Relaxed structures: P4mm BaTiO3(110) on Amm2 KNbO3(010)

1 cell of BaTiO3(110) on 1 of KNbO3(010), with [001] along [100]; the film is strained by +1.4% and −1.8% in the plane and +0.9% along its normal. The learned potential PET-MAD placed the film on the substrate, for up to three pairs of terminations. DFT then relaxed up to 6 Å on each side of the interface, with the rest of the substrate held and the rest of the film rigid, and the same atoms of each slab alone.

The interface (7 Ba, 7 K, 7 Nb, 42 O and 7 Ti atoms), relaxed in r2SCAN+rVV10:
70
Lattice="3.9654 0 0 0 5.7014 0 0 0 53.76" pbc="T T F"
O 1.984 1.568 7.232
K 0.002 0.03 8.198
O 0 3.104 8.488
Nb 1.982 2.7 8.587
O 1.983 4.515 9.817
O 1.982 1.567 10.02
Nb 1.997 5.601 11.334
O 3.964 0.091 11.358
K 0.003 2.858 11.383
O 1.983 4.355 12.75
O 1.983 1.504 12.775
Nb 1.983 2.756 14.183
O 0 2.938 14.183
K 0 5.684 14.183
O 1.983 1.504 15.591
O 1.983 4.355 15.617
O 0 0.087 17.025
K 0 2.833 17.025
Nb 1.983 5.606 17.025
O 1.983 4.355 18.433
O 1.983 1.504 18.458
Nb 1.983 2.756 19.866
O 0 2.938 19.866
K 0 5.684 19.866
O 1.985 1.495 21.273
O 1.986 4.356 21.299
O 0.008 0.062 22.71
K 3.951 2.83 22.697
Nb 1.936 5.619 22.712
O 1.991 1.487 24.119
O 1.986 4.325 24.117
Nb 1.949 2.794 25.53
O 0.006 2.873 25.545
K 3.942 5.674 25.56
O 1.989 1.442 26.943
O 1.996 4.245 26.976
Ti 1.881 5.689 28.343
Ba 3.936 2.837 28.385
O 0.052 5.678 28.367
O 1.998 1.374 29.748
O 1.992 4.236 29.783
Ba 3.934 0.02 31.175
O 0.036 2.815 31.187
Ti 1.913 2.915 31.181
O 1.993 1.369 32.622
O 1.996 4.205 32.571
Ti 1.903 0.1 34.017
Ba 3.937 2.878 34.011
O 0.043 5.657 34.002
O 1.99 1.363 35.392
O 1.992 4.22 35.449
Ba 3.937 0.027 36.848
O 0.043 2.807 36.839
Ti 1.903 2.951 36.854
O 1.99 4.214 38.229
O 1.992 1.369 38.286
Ti 1.903 0.1 39.691
Ba 3.937 2.878 39.685
O 0.043 5.657 39.676
O 1.99 1.363 41.066
O 1.992 4.22 41.123
O 0.038 2.808 42.516
Ti 1.893 2.796 42.525
Ba 3.933 5.671 42.485
O 1.982 4.285 43.858
O 1.999 1.534 43.976
O 0.015 0.107 45.349
Ti 1.954 5.442 45.267
Ba 3.951 2.797 45.461
O 1.987 4.24 46.516

The strained slab of P4mm BaTiO3(110) alone (7 Ba, 21 O and 7 Ti atoms), relaxed in r2SCAN+rVV10:
35
Lattice="3.9654 0 0 0 5.7014 0 0 0 33.6" pbc="T T F"
O 1.981 4.277 7.147
Ba 3.954 2.853 8.216
O 0.004 0.162 8.307
Ti 1.971 5.492 8.38
O 1.992 1.596 9.676
O 1.985 4.351 9.802
Ti 1.905 2.838 11.141
O 0.031 2.877 11.134
Ba 3.94 0.022 11.153
O 1.987 1.428 12.548
O 1.996 4.279 12.555
Ti 1.9 0.111 13.965
Ba 3.934 2.888 13.96
O 0.04 5.668 13.951
O 1.987 1.373 15.341
O 1.989 4.23 15.398
Ba 3.934 0.038 16.797
O 0.04 2.817 16.788
Ti 1.9 2.961 16.802
O 1.989 1.379 18.235
O 1.987 4.224 18.178
Ti 1.9 0.111 19.639
Ba 3.934 2.888 19.634
O 0.04 5.668 19.625
O 1.987 1.373 21.015
O 1.989 4.23 21.072
Ba 3.93 5.681 22.434
O 0.035 2.819 22.465
Ti 1.89 2.807 22.474
O 1.979 4.296 23.807
O 1.996 1.544 23.925
Ti 1.951 5.452 25.215
O 0.012 0.117 25.298
Ba 3.947 2.807 25.41
O 1.984 4.25 26.464
